Relaxed structures: I41/a CaMoO4(001) on I41/amd TiO2(112)

1 cell of CaMoO4(001) on 1 of TiO2(112), with [010] along [1-10]; the film is strained by +4.8% and +2.8% in the plane and −2.9% along its normal. The learned potential PET-MAD placed the film on the substrate, for up to three pairs of terminations. DFT then relaxed up to 6 Å on each side of the interface, with the rest of the substrate held and the rest of the film rigid, and the same atoms of each slab alone.

The strained slab of I41/a CaMoO4(001) alone (7 Ca, 7 Mo and 28 O atoms), relaxed in r2SCAN+rVV10:
42
Lattice="5.3533 0 0 0 5.4594 0 0 0 32" pbc="T T F"
O 5.187 2.36 6.828
O 3.467 4.684 6.83
Mo 4.328 3.521 7.805
Ca 1.655 0.789 7.887
O 3.01 2.618 8.687
O 0.295 4.422 8.687
O 0.235 1.631 9.565
O 3.074 5.407 9.565
Mo 4.331 0.789 10.517
Ca 1.653 3.518 10.476
O 3.533 2.061 11.472
O 5.13 4.977 11.473
O 0.846 2.059 12.288
O 2.464 4.979 12.285
Mo 1.654 0.787 13.249
Ca 4.331 3.518 13.258
O 2.91 1.589 14.226
O 0.402 5.438 14.229
O 0.402 2.71 15.034
O 2.909 4.319 15.035
Ca 4.333 0.786 16.005
Mo 1.654 3.518 16.015
O 2.466 2.25 16.978
O 0.845 4.79 16.976
O 5.141 2.249 17.776
O 3.522 4.788 17.778
Ca 1.655 0.788 18.748
Mo 4.331 3.517 18.74
O 3.078 2.709 19.719
O 0.234 4.319 19.716
O 0.235 1.577 20.546
O 3.074 5.454 20.548
Mo 4.33 0.788 21.521
Ca 1.655 3.514 21.538
O 5.181 4.969 22.446
O 3.478 2.062 22.45
O 0.742 2.111 23.331
O 2.558 4.913 23.339
Ca 4.327 3.516 24.123
Mo 1.645 0.781 24.206
O 2.792 1.655 25.185
O 0.49 5.366 25.177
